Relaxed point defects in Bi2SnSe4 (R-3m)

Each is one defect in a periodic cell, named by the atoms that it adds and removes. Nearby atoms may have rearranged, and its site needn't be the most stable one. Unless it was free, the lattice is the bulk crystal's, which may come from another functional.

Os in place of one Bi atom (Bi13OsSe28Sn7, charge -1), loosely relaxed in r2SCAN+rVV10:
49
Lattice="-10.419 3.6093 0 -2.0838 10.8278 0 0 -4.8124 -13.233" pbc="T T T"
Sn -6.261 -1.197 -13.215
Sn -2.105 -1.188 -13.156
Sn -4.158 2.414 -13.152
Sn -10.421 6.017 -13.15
Sn -6.267 6.007 -13.198
Se -8.337 0.019 -11.533
Se -6.27 3.608 -11.487
Se -8.331 7.223 -11.498
Se -4.148 7.214 -11.479
Se -3.946 0.111 -11.301
Se -10.639 3.759 -11.263
Se -2.076 3.337 -11.246
Os -2.081 1.213 -9.756
Bi -6.2 1.199 -9.496
Bi -10.434 1.273 -9.534
Bi -8.369 4.831 -9.472
Bi -4.14 4.783 -9.5
Bi -10.467 8.413 -9.513
Bi -6.22 8.441 -9.475
Se -2.055 -0.797 -8.289
Se -3.824 2.223 -8.281
Se -10.757 5.854 -8.291
Se -8.299 2.433 -7.955
Se -2.11 6.025 -7.961
Se -8.319 9.602 -7.961
Se -6.23 6.036 -7.901
Se -4.163 -0.02 -5.302
Se -6.246 3.587 -5.272
Se -2.121 3.59 -5.27
Se -8.382 7.217 -5.269
Se -4.18 7.234 -5.254
Se -10.42 3.591 -5.245
Se -10.445 10.803 -5.246
Bi -6.236 1.203 -3.712
Bi -2.093 1.172 -3.71
Bi -8.338 4.808 -3.714
Bi -4.146 4.793 -3.69
Bi -10.44 8.433 -3.701
Bi -6.268 8.437 -3.716
Bi -2.109 8.398 -3.669
Se -4.171 2.427 -1.761
Se -8.356 9.626 -1.757
Se -4.17 9.626 -1.769
Se -8.277 2.439 -1.738
Se -10.425 5.952 -1.726
Se -6.275 6.049 -1.694
Se -2.091 6.009 -1.747
Sn -10.398 3.641 -0.029
Sn -8.307 7.214 -0.001

Os in place of one Bi atom (Bi13OsSe28Sn7, charge +1, atomic moments summing to 1.7 μB), loosely relaxed in r2SCAN+rVV10:
49
Lattice="-10.419 3.6093 0 -2.0838 10.8278 0 0 -4.8124 -13.233" pbc="T T T"
Sn -2.107 -1.196 -13.199
Sn -4.155 2.424 -13.195
Sn -10.422 6.024 -13.181
Sn -6.263 6.01 -13.202
Se -8.318 0.014 -11.467
Se -6.254 3.6 -11.451
Se -8.356 7.223 -11.476
Se -4.159 7.217 -11.459
Se -3.928 0.148 -11.272
Se -2.06 3.34 -11.265
Se -10.676 3.778 -11.258
Os -2.08 1.211 -9.793
Bi -10.427 1.238 -9.513
Bi -6.215 1.177 -9.499
Bi -8.368 4.82 -9.511
Bi -4.14 4.809 -9.531
Bi -10.456 8.407 -9.515
Bi -6.253 8.445 -9.499
Se -2.077 -0.81 -8.291
Se -3.821 2.233 -8.27
Se -10.742 5.836 -8.255
Se -8.3 2.423 -7.97
Se -2.11 6.052 -7.954
Se -6.231 6.019 -7.943
Se -8.337 9.59 -7.948
Se -4.167 -0.008 -5.288
Se -6.252 3.584 -5.271
Se -2.107 3.598 -5.268
Se -8.372 7.201 -5.274
Se -4.181 7.236 -5.251
Se -10.423 3.58 -5.24
Se -10.429 10.813 -5.245
Bi -6.238 1.199 -3.72
Bi -2.092 1.178 -3.709
Bi -8.334 4.801 -3.736
Bi -4.141 4.799 -3.708
Bi -10.435 8.431 -3.717
Bi -6.275 8.437 -3.724
Bi -2.106 8.405 -3.685
Se -8.287 2.443 -1.705
Se -4.157 2.433 -1.73
Se -10.435 5.979 -1.685
Se -6.272 6.045 -1.682
Se -2.09 5.985 -1.73
Se -8.346 9.621 -1.729
Se -4.164 9.63 -1.746
Sn -6.277 3.595 -0.009
Sn -10.417 3.664 -0.032
Sn -8.269 7.218 -0.027

Os in place of one Bi atom (Bi13OsSe28Sn7, charge +3, atomic moments summing to 1.7 μB), loosely relaxed in r2SCAN+rVV10:
49
Lattice="-10.419 3.6093 0 -2.0838 10.8278 0 0 -4.8124 -13.233" pbc="T T T"
Sn -6.271 -1.232 -13.215
Sn -8.27 2.385 -13.227
Sn -10.406 6.006 -13.204
Sn -6.255 6.013 -13.187
Se -6.211 3.575 -11.475
Se -8.419 7.197 -11.506
Se -4.162 7.236 -11.456
Se -8.32 0.004 -11.436
Se -3.895 0.218 -11.314
Se -2.044 3.295 -11.343
Se -10.71 3.839 -11.328
Os -2.079 1.258 -9.921
Bi -10.433 1.226 -9.482
Bi -6.213 1.211 -9.49
Bi -8.372 4.812 -9.507
Bi -4.146 4.818 -9.52
Bi -10.427 8.422 -9.477
Bi -6.225 8.463 -9.504
Se -2.11 -0.779 -8.296
Se -3.795 2.246 -8.287
Se -10.741 5.809 -8.274
Se -8.29 2.436 -7.96
Se -6.208 6.045 -7.971
Se -2.115 6.091 -7.937
Se -8.346 9.582 -7.94
Se -4.165 -0.031 -5.289
Se -6.248 3.592 -5.256
Se -2.129 3.588 -5.277
Se -8.37 7.154 -5.277
Se -10.409 3.573 -5.235
Se -4.195 7.253 -5.238
Se -10.431 10.806 -5.24
Bi -8.348 4.799 -3.755
Bi -6.238 1.18 -3.723
Bi -2.101 1.188 -3.726
Bi -4.159 4.783 -3.711
Bi -10.446 8.42 -3.728
Bi -6.258 8.43 -3.727
Bi -2.103 8.406 -3.683
Se -4.133 2.435 -1.716
Se -10.45 5.968 -1.667
Se -2.055 6.002 -1.699
Se -4.185 9.586 -1.707
Se -8.427 9.662 -1.655
Se -8.262 2.338 -1.616
Se -6.252 6.072 -1.63
Sn -2.1 3.605 -0.005
Sn -10.425 3.682 -0.009
Sn -4.165 7.235 -0.002

Os in place of one Bi atom (Bi13OsSe28Sn7, charge -3), loosely relaxed in r2SCAN+rVV10:
49
Lattice="-10.419 3.6093 0 -2.0838 10.8278 0 0 -4.8124 -13.233" pbc="T T T"
Sn -10.388 -1.166 -13.217
Sn -2.087 -1.14 -13.17
Sn -4.228 2.37 -13.213
Sn -6.309 6.033 -13.175
Sn -10.385 6.058 -13.186
Sn -6.278 -1.209 -13.125
Sn -8.359 2.388 -13.108
Se -4.23 -0.086 -11.559
Se -4.11 7.262 -11.558
Se -8.328 0.018 -11.486
Se -2.259 3.389 -11.538
Se -6.313 3.622 -11.521
Se -8.379 7.203 -11.436
Se -10.606 3.903 -11.314
Bi -10.446 1.345 -9.551
Os -1.65 1.784 -9.615
Bi -6.037 1.173 -9.487
Bi -4.151 4.906 -9.527
Bi -8.235 4.809 -9.379
Bi -10.684 7.889 -9.382
Bi -6.131 8.588 -9.44
Se -1.957 -0.461 -8.452
Se -3.632 2.446 -8.272
Se -8.219 2.349 -7.99
Se -2.143 6.062 -8.015
Se -8.208 9.702 -7.984
Se -6.201 6.044 -7.901
Se -10.404 5.686 -7.8
Se -4.178 -0.01 -5.264
Se -10.462 3.545 -5.262
Se -6.263 3.575 -5.278
Se -2.128 3.617 -5.256
Se -8.422 7.221 -5.281
Se -4.251 7.228 -5.252
Se -10.467 10.774 -5.24
Bi -6.271 1.193 -3.691
Bi -2.113 1.174 -3.687
Bi -8.37 4.785 -3.71
Bi -4.198 4.8 -3.677
Bi -10.451 8.414 -3.683
Bi -6.296 8.428 -3.694
Bi -2.137 8.408 -3.655
Se -8.385 2.413 -1.841
Se -4.164 2.427 -1.781
Se -10.45 5.94 -1.763
Se -6.363 6.007 -1.756
Se -2.118 6.018 -1.775
Se -4.229 9.6 -1.782
Se -8.368 9.652 -1.75

Os in place of one Bi atom (Bi13OsSe28Sn7, charge -2, atomic moments summing to 0.8 μB), loosely relaxed in r2SCAN+rVV10:
49
Lattice="-10.419 3.6093 0 -2.0838 10.8278 0 0 -4.8124 -13.233" pbc="T T T"
Sn -2.084 -1.15 -13.171
Sn -10.384 -1.143 -13.226
Sn -6.299 6.032 -13.183
Sn -10.403 6.051 -13.211
Sn -6.272 -1.198 -13.122
Sn -8.333 2.398 -13.139
Se -4.222 -0.051 -11.552
Se -8.336 0.041 -11.483
Se -2.245 3.395 -11.514
Se -6.291 3.625 -11.517
Se -4.116 7.28 -11.534
Se -8.381 7.215 -11.423
Se -10.587 3.897 -11.271
Bi -10.4 1.349 -9.556
Os -1.705 1.703 -9.627
Bi -6.064 1.176 -9.486
Bi -4.154 4.911 -9.521
Bi -6.199 8.6 -9.464
Bi -8.214 4.806 -9.399
Bi -10.703 7.839 -9.364
Se -1.99 -0.536 -8.416
Se -3.672 2.424 -8.28
Se -8.214 2.363 -7.975
Se -2.127 6.041 -8.009
Se -8.254 9.689 -8
Se -6.198 6.076 -7.889
Se -10.423 5.63 -7.817
Se -4.173 0.007 -5.272
Se -6.264 3.584 -5.276
Se -2.124 3.601 -5.266
Se -8.413 7.223 -5.286
Se -4.235 7.23 -5.257
Se -10.463 10.785 -5.251
Se -10.46 3.552 -5.247
Bi -6.266 1.198 -3.687
Bi -2.109 1.185 -3.687
Bi -8.362 4.792 -3.714
Bi -4.193 4.804 -3.694
Bi -10.449 8.418 -3.699
Bi -6.286 8.435 -3.711
Bi -2.12 8.405 -3.66
Se -8.378 2.412 -1.824
Se -4.171 2.443 -1.77
Se -2.109 6.017 -1.768
Se -4.223 9.608 -1.772
Se -8.359 9.657 -1.754
Se -10.441 5.96 -1.748
Se -6.348 6.01 -1.75
Sn -4.226 7.197 -0.006

Os in place of one Bi atom (Bi13OsSe28Sn7, atomic moments summing to 0.9 μB), loosely relaxed in r2SCAN+rVV10:
49
Lattice="-10.419 3.6093 0 -2.0838 10.8278 0 0 -4.8124 -13.233" pbc="T T T"
Sn -2.112 -1.193 -13.166
Sn -4.154 2.413 -13.165
Sn -10.419 6.018 -13.167
Sn -6.268 6.002 -13.206
Se -8.335 0.012 -11.497
Se -6.262 3.597 -11.468
Se -8.34 7.218 -11.489
Se -4.157 7.214 -11.468
Se -3.945 0.122 -11.277
Se -10.658 3.775 -11.258
Se -2.057 3.341 -11.247
Os -2.082 1.222 -9.747
Bi -6.213 1.182 -9.493
Bi -10.427 1.263 -9.521
Bi -8.37 4.816 -9.491
Bi -4.141 4.816 -9.525
Bi -10.458 8.412 -9.512
Bi -6.245 8.442 -9.495
Se -2.077 -0.814 -8.292
Se -3.832 2.244 -8.28
Se -10.734 5.855 -8.265
Se -2.108 6.057 -7.962
Se -8.311 2.422 -7.947
Se -6.217 6.019 -7.921
Se -8.322 9.598 -7.944
Se -4.159 -0.016 -5.299
Se -6.247 3.584 -5.278
Se -2.117 3.595 -5.272
Se -8.375 7.21 -5.273
Se -4.18 7.23 -5.251
Se -10.422 3.588 -5.245
Se -10.44 10.81 -5.248
Bi -6.235 1.203 -3.727
Bi -2.089 1.173 -3.709
Bi -8.338 4.807 -3.725
Bi -4.144 4.791 -3.702
Bi -10.438 8.435 -3.714
Bi -6.271 8.437 -3.725
Bi -2.11 8.4 -3.672
Se -4.166 9.629 -1.76
Se -8.279 2.444 -1.729
Se -4.17 2.423 -1.744
Se -10.425 5.961 -1.715
Se -6.273 6.05 -1.685
Se -2.09 6.002 -1.743
Se -8.351 9.619 -1.744
Sn -6.266 3.603 0
Sn -10.405 3.657 -0.044
Sn -8.288 7.21 -0.018

Os in place of one Bi atom (Bi13OsSe28Sn7, charge +2, atomic moments summing to 2.5 μB), loosely relaxed in r2SCAN+rVV10:
49
Lattice="-10.419 3.6093 0 -2.0838 10.8278 0 0 -4.8124 -13.233" pbc="T T T"
Sn -2.093 -1.201 -13.226
Sn -4.16 2.419 -13.223
Sn -10.392 6.015 -13.206
Sn -6.26 6.015 -13.19
Se -6.246 3.594 -11.459
Se -8.356 7.226 -11.468
Se -8.323 0 -11.447
Se -4.159 7.22 -11.448
Se -3.902 0.188 -11.288
Se -2.076 3.317 -11.305
Se -10.691 3.79 -11.284
Os -2.09 1.238 -9.859
Bi -10.441 1.235 -9.513
Bi -6.227 1.202 -9.502
Bi -8.373 4.811 -9.514
Bi -4.137 4.801 -9.522
Bi -10.446 8.414 -9.496
Bi -6.24 8.445 -9.496
Se -2.081 -0.798 -8.285
Se -3.818 2.23 -8.266
Se -10.748 5.818 -8.259
Se -8.292 2.426 -7.968
Se -6.239 6.041 -7.963
Se -2.111 6.066 -7.957
Se -8.363 9.591 -7.955
Se -4.168 -0.014 -5.285
Se -6.244 3.592 -5.262
Se -2.115 3.589 -5.265
Se -8.377 7.19 -5.269
Se -10.418 3.58 -5.236
Se -4.18 7.235 -5.246
Se -10.427 10.81 -5.242
Bi -6.233 1.194 -3.718
Bi -2.095 1.19 -3.718
Bi -8.335 4.796 -3.746
Bi -4.144 4.796 -3.705
Bi -10.43 8.43 -3.723
Bi -6.264 8.436 -3.721
Bi -2.103 8.403 -3.687
Se -8.282 2.426 -1.682
Se -4.147 2.429 -1.717
Se -10.442 5.974 -1.673
Se -2.085 6.002 -1.704
Se -6.266 6.06 -1.659
Se -8.359 9.622 -1.714
Se -4.174 9.593 -1.715
Sn -6.283 3.58 -0.001
Sn -10.419 3.672 -0.025
Sn -8.267 7.212 -0.017

Os in place of one Bi atom (Bi13OsSe28Sn7, charge +3, atomic moments summing to 1.7 μB), loosely relaxed in HSE06:
49
Lattice="-10.419 3.6093 0 -2.0838 10.8278 0 0 -4.8124 -13.233" pbc="T T T"
Sn -6.281 -1.236 -13.209
Sn -8.263 2.36 -13.216
Sn -10.408 5.994 -13.191
Sn -6.244 6.017 -13.182
Se -8.466 7.174 -11.555
Se -6.213 3.585 -11.482
Se -4.159 7.238 -11.467
Se -8.318 0.004 -11.449
Se -1.996 3.252 -11.384
Se -10.72 3.885 -11.369
Se -3.88 0.234 -11.324
Os -2.069 1.262 -9.982
Bi -10.441 1.204 -9.505
Bi -6.198 1.23 -9.514
Bi -8.386 4.813 -9.524
Bi -4.151 4.803 -9.529
Bi -10.409 8.432 -9.502
Bi -6.2 8.482 -9.529
Se -2.103 -0.798 -8.373
Se -3.791 2.252 -8.35
Se -10.735 5.83 -8.355
Se -8.298 2.438 -8.027
Se -6.198 6.053 -8.045
Se -2.109 6.084 -7.994
Se -8.324 9.593 -8.005
Se -4.183 -0.043 -5.214
Se -10.403 3.578 -5.169
Se -6.247 3.595 -5.179
Se -2.147 3.603 -5.204
Se -8.357 7.155 -5.198
Se -4.196 7.247 -5.17
Se -10.431 10.799 -5.188
Bi -6.245 1.171 -3.685
Bi -2.11 1.185 -3.697
Bi -8.359 4.825 -3.741
Bi -4.162 4.761 -3.678
Bi -10.458 8.435 -3.7
Bi -6.223 8.421 -3.689
Bi -2.109 8.405 -3.664
Se -4.132 2.443 -1.734
Se -10.443 5.947 -1.668
Se -2.015 6.034 -1.678
Se -4.19 9.592 -1.722
Se -6.272 6.08 -1.619
Se -8.495 9.698 -1.602
Se -10.341 13.072 -1.534
Sn -2.105 3.595 -0.022
Sn -10.434 3.702 -0.001
Sn -4.184 7.244 -0.008

Os in place of one Bi atom (Bi13OsSe28Sn7, charge +2, atomic moments summing to 2.5 μB), loosely relaxed in HSE06:
49
Lattice="-10.419 3.6093 0 -2.0838 10.8278 0 0 -4.8124 -13.233" pbc="T T T"
Sn -4.158 2.421 -13.225
Sn -10.39 6.015 -13.209
Sn -6.259 6.017 -13.187
Se -6.245 3.596 -11.464
Se -8.359 7.228 -11.472
Se -4.158 7.221 -11.452
Se -8.323 -0.001 -11.449
Se -3.888 0.196 -11.29
Se -2.077 3.297 -11.295
Se -10.707 3.792 -11.284
Os -2.091 1.235 -9.897
Bi -10.448 1.233 -9.529
Bi -6.226 1.21 -9.525
Bi -8.38 4.814 -9.533
Bi -4.137 4.801 -9.54
Bi -10.442 8.413 -9.515
Bi -6.233 8.446 -9.516
Se -2.083 -0.808 -8.337
Se -3.819 2.235 -8.325
Se -10.745 5.825 -8.319
Se -8.296 2.427 -8.024
Se -6.237 6.043 -8.017
Se -2.11 6.064 -8.008
Se -8.359 9.593 -8.01
Se -4.174 -0.016 -5.224
Se -10.412 3.577 -5.173
Se -6.257 3.598 -5.203
Se -2.118 3.592 -5.206
Se -8.367 7.197 -5.205
Se -4.179 7.224 -5.192
Se -10.424 10.803 -5.192
Bi -6.234 1.195 -3.695
Bi -2.098 1.189 -3.695
Bi -8.337 4.802 -3.724
Bi -4.142 4.786 -3.686
Bi -10.426 8.437 -3.699
Bi -6.253 8.436 -3.695
Bi -2.11 8.395 -3.671
Se -8.276 2.421 -1.674
Se -4.142 2.431 -1.724
Se -10.447 5.967 -1.667
Se -2.089 6.003 -1.708
Se -6.262 6.073 -1.652
Se -8.362 9.629 -1.714
Se -4.175 9.585 -1.717
Sn -6.295 3.576 -0.003
Sn -2.094 3.611 -0.004
Sn -10.416 3.681 -0.028
Sn -8.257 7.206 -0.022

Os in place of one Bi atom (Bi13OsSe28Sn7, charge +1, atomic moments summing to 1.7 μB), loosely relaxed in HSE06:
49
Lattice="-10.419 3.6093 0 -2.0838 10.8278 0 0 -4.8124 -13.233" pbc="T T T"
Sn -2.103 -1.199 -13.207
Sn -4.165 2.422 -13.204
Sn -10.413 6.026 -13.186
Sn -6.264 6.015 -13.202
Se -8.32 0.01 -11.461
Se -6.255 3.605 -11.455
Se -8.355 7.226 -11.471
Se -4.155 7.214 -11.459
Se -3.921 0.154 -11.279
Se -2.066 3.322 -11.27
Se -10.679 3.784 -11.261
Os -2.08 1.201 -9.812
Bi -10.43 1.244 -9.532
Bi -6.213 1.184 -9.519
Bi -8.369 4.819 -9.524
Bi -4.14 4.814 -9.544
Bi -10.463 8.4 -9.532
Bi -6.247 8.45 -9.519
Se -2.082 -0.823 -8.328
Se -3.824 2.238 -8.323
Se -10.73 5.843 -8.307
Se -8.306 2.42 -8.022
Se -6.232 6.028 -7.996
Se -2.105 6.058 -8.009
Se -8.331 9.593 -8.005
Se -4.175 -0.012 -5.223
Se -10.414 3.577 -5.169
Se -6.263 3.591 -5.209
Se -2.11 3.605 -5.202
Se -8.363 7.21 -5.209
Se -4.18 7.22 -5.192
Se -10.43 10.807 -5.193
Bi -6.239 1.202 -3.701
Bi -2.094 1.178 -3.691
Bi -8.333 4.808 -3.717
Bi -4.141 4.791 -3.69
Bi -10.433 8.435 -3.697
Bi -6.265 8.436 -3.704
Bi -2.114 8.397 -3.672
Se -4.167 9.631 -1.751
Se -8.285 2.443 -1.708
Se -4.156 2.437 -1.737
Se -10.433 5.971 -1.692
Se -6.278 6.048 -1.688
Se -2.092 5.988 -1.734
Se -8.342 9.618 -1.735
Sn -6.285 3.596 -0.015
Sn -10.416 3.671 -0.037
Sn -8.263 7.207 -0.034

Os in place of one Bi atom (Bi13OsSe28Sn7, atomic moments summing to 0.9 μB), loosely relaxed in HSE06:
49
Lattice="-10.419 3.6093 0 -2.0838 10.8278 0 0 -4.8124 -13.233" pbc="T T T"
Sn -2.111 -1.194 -13.167
Sn -4.162 2.411 -13.17
Sn -10.412 6.019 -13.167
Sn -6.269 6.007 -13.208
Se -8.336 0.011 -11.496
Se -6.26 3.603 -11.471
Se -8.34 7.221 -11.486
Se -4.157 7.213 -11.47
Se -3.944 0.129 -11.286
Se -2.059 3.332 -11.257
Se -10.657 3.777 -11.271
Os -2.078 1.214 -9.778
Bi -6.209 1.185 -9.516
Bi -10.43 1.271 -9.54
Bi -8.381 4.818 -9.506
Bi -4.138 4.81 -9.533
Bi -10.466 8.404 -9.53
Bi -6.237 8.453 -9.511
Se -2.079 -0.827 -8.328
Se -3.845 2.236 -8.336
Se -10.724 5.867 -8.312
Se -8.311 2.421 -7.998
Se -6.218 6.028 -7.976
Se -2.105 6.059 -8.013
Se -8.315 9.602 -7.995
Se -4.174 -0.02 -5.236
Se -10.414 3.584 -5.176
Se -6.261 3.588 -5.216
Se -2.114 3.603 -5.203
Se -8.366 7.22 -5.208
Se -4.182 7.215 -5.193
Se -10.437 10.806 -5.193
Bi -6.235 1.206 -3.702
Bi -2.091 1.169 -3.693
Bi -8.34 4.812 -3.707
Bi -4.143 4.783 -3.684
Bi -10.433 8.44 -3.693
Bi -6.263 8.437 -3.702
Bi -2.118 8.393 -3.659
Se -4.168 2.427 -1.751
Se -4.167 9.631 -1.767
Se -8.281 2.446 -1.733
Se -10.422 5.955 -1.721
Se -6.278 6.049 -1.692
Se -2.091 6.003 -1.748
Se -8.346 9.615 -1.75
Sn -6.275 3.602 -0.006
Sn -10.403 3.665 -0.047
Sn -8.278 7.2 -0.024

Os in place of one Bi atom (Bi13OsSe28Sn7, charge -1), relaxed in HSE06:
49
Lattice="-10.419 3.6093 0 -2.0838 10.8278 0 0 -4.8124 -13.233" pbc="T T T"
Sn -6.276 -1.203 -13.22
Sn -6.267 6.01 -13.192
Sn -2.104 -1.18 -13.144
Sn -4.156 2.411 -13.146
Sn -10.422 6.011 -13.139
Se -8.339 0.013 -11.552
Se -6.26 3.606 -11.496
Se -8.341 7.217 -11.505
Se -4.148 7.227 -11.491
Se -3.947 0.122 -11.309
Se -2.074 3.337 -11.254
Se -10.637 3.758 -11.266
Os -2.082 1.212 -9.786
Bi -6.196 1.197 -9.521
Bi -10.442 1.277 -9.547
Bi -8.378 4.838 -9.49
Bi -4.141 4.77 -9.514
Bi -10.475 8.399 -9.534
Bi -6.215 8.447 -9.493
Se -2.058 -0.824 -8.337
Se -3.853 2.225 -8.335
Se -10.736 5.863 -8.339
Se -8.305 2.441 -8.005
Se -2.11 6.011 -8.01
Se -8.304 9.611 -8.009
Se -6.229 6.044 -7.948
Se -4.175 -0.021 -5.241
Se -10.415 3.587 -5.185
Se -6.257 3.591 -5.218
Se -2.115 3.602 -5.209
Se -8.37 7.226 -5.21
Se -4.182 7.22 -5.202
Se -10.44 10.801 -5.195
Bi -6.234 1.209 -3.682
Bi -2.094 1.168 -3.686
Bi -8.341 4.812 -3.691
Bi -4.142 4.783 -3.672
Bi -10.431 8.444 -3.677
Bi -6.264 8.44 -3.687
Bi -2.119 8.39 -3.653
Se -4.164 2.426 -1.769
Se -2.091 6.013 -1.757
Se -8.348 9.629 -1.761
Se -4.174 9.631 -1.781
Se -8.278 2.443 -1.739
Se -10.42 5.946 -1.729
Se -6.28 6.049 -1.696
Sn -10.398 3.658 -0.032
Sn -8.294 7.201 -0.005

Os in place of one Bi atom (Bi13OsSe28Sn7, charge -3), relaxed in HSE06:
49
Lattice="-10.419 3.6093 0 -2.0838 10.8278 0 0 -4.8124 -13.233" pbc="T T T"
Sn -10.388 -1.148 -13.212
Sn -2.089 -1.137 -13.158
Sn -4.223 2.37 -13.204
Sn -10.388 6.049 -13.172
Sn -6.315 6.034 -13.166
Sn -6.285 -1.21 -13.112
Sn -8.338 2.386 -13.118
Se -4.237 -0.099 -11.566
Se -2.27 3.384 -11.564
Se -4.102 7.273 -11.566
Se -8.32 0.047 -11.509
Se -6.31 3.63 -11.544
Se -8.398 7.192 -11.455
Se -10.599 3.89 -11.328
Bi -10.462 1.357 -9.567
Os -1.632 1.795 -9.636
Bi -6.017 1.182 -9.496
Bi -4.156 4.891 -9.538
Bi -6.124 8.597 -9.462
Bi -8.253 4.817 -9.39
Bi -10.715 7.837 -9.386
Se -1.964 -0.467 -8.513
Se -3.646 2.456 -8.308
Se -2.162 6.048 -8.072
Se -8.22 2.358 -8.043
Se -8.155 9.737 -8.012
Se -6.204 6.05 -7.947
Se -10.396 5.655 -7.813
Se -4.184 -0.01 -5.202
Se -10.467 3.552 -5.218
Se -6.275 3.583 -5.223
Se -2.116 3.619 -5.206
Se -8.423 7.222 -5.235
Se -4.26 7.206 -5.204
Se -10.461 10.772 -5.191
Bi -6.268 1.202 -3.662
Bi -2.113 1.171 -3.655
Bi -8.371 4.783 -3.677
Bi -4.185 4.788 -3.655
Bi -10.442 8.424 -3.665
Bi -6.291 8.423 -3.673
Bi -2.141 8.413 -3.644
Se -8.39 2.411 -1.85
Se -4.165 2.423 -1.794
Se -10.441 5.93 -1.762
Se -6.372 6.005 -1.768
Se -2.123 6.015 -1.785
Se -4.222 9.601 -1.793
Se -8.36 9.666 -1.758

Os in place of one Bi atom (Bi13OsSe28Sn7, charge -2, atomic moments summing to 0.8 μB), loosely relaxed in HSE06:
49
Lattice="-10.419 3.6093 0 -2.0838 10.8278 0 0 -4.8124 -13.233" pbc="T T T"
Sn -2.083 -1.153 -13.162
Sn -10.383 -1.121 -13.221
Sn -8.314 2.395 -13.156
Sn -10.41 6.044 -13.199
Sn -6.307 6.033 -13.175
Sn -6.286 -1.205 -13.116
Se -4.246 -0.073 -11.571
Se -8.34 0.081 -11.517
Se -2.263 3.378 -11.547
Se -6.29 3.636 -11.543
Se -4.109 7.291 -11.542
Se -8.398 7.209 -11.431
Se -10.576 3.885 -11.268
Bi -10.407 1.362 -9.576
Os -1.682 1.719 -9.647
Bi -6.041 1.194 -9.497
Bi -4.151 4.894 -9.533
Bi -6.195 8.622 -9.5
Bi -8.226 4.822 -9.407
Bi -10.737 7.767 -9.362
Se -2.005 -0.569 -8.469
Se -3.688 2.434 -8.313
Se -2.138 6.018 -8.068
Se -8.213 2.373 -8.023
Se -8.195 9.732 -8.031
Se -6.188 6.09 -7.94
Se -10.391 5.598 -7.81
Se -4.181 0.005 -5.211
Se -10.471 3.556 -5.204
Se -6.276 3.595 -5.224
Se -2.112 3.606 -5.209
Se -8.404 7.23 -5.229
Se -4.243 7.21 -5.206
Se -10.458 10.785 -5.203
Bi -6.264 1.206 -3.659
Bi -2.108 1.182 -3.656
Bi -8.366 4.792 -3.685
Bi -4.184 4.792 -3.674
Bi -10.437 8.433 -3.678
Bi -6.279 8.435 -3.685
Bi -2.123 8.406 -3.647
Se -8.384 2.405 -1.831
Se -4.17 2.442 -1.779
Se -10.439 5.951 -1.752
Se -6.37 6.006 -1.766
Se -2.11 6.017 -1.772
Se -4.22 9.604 -1.775
Se -8.353 9.677 -1.766
Sn -4.229 7.197 -0.011
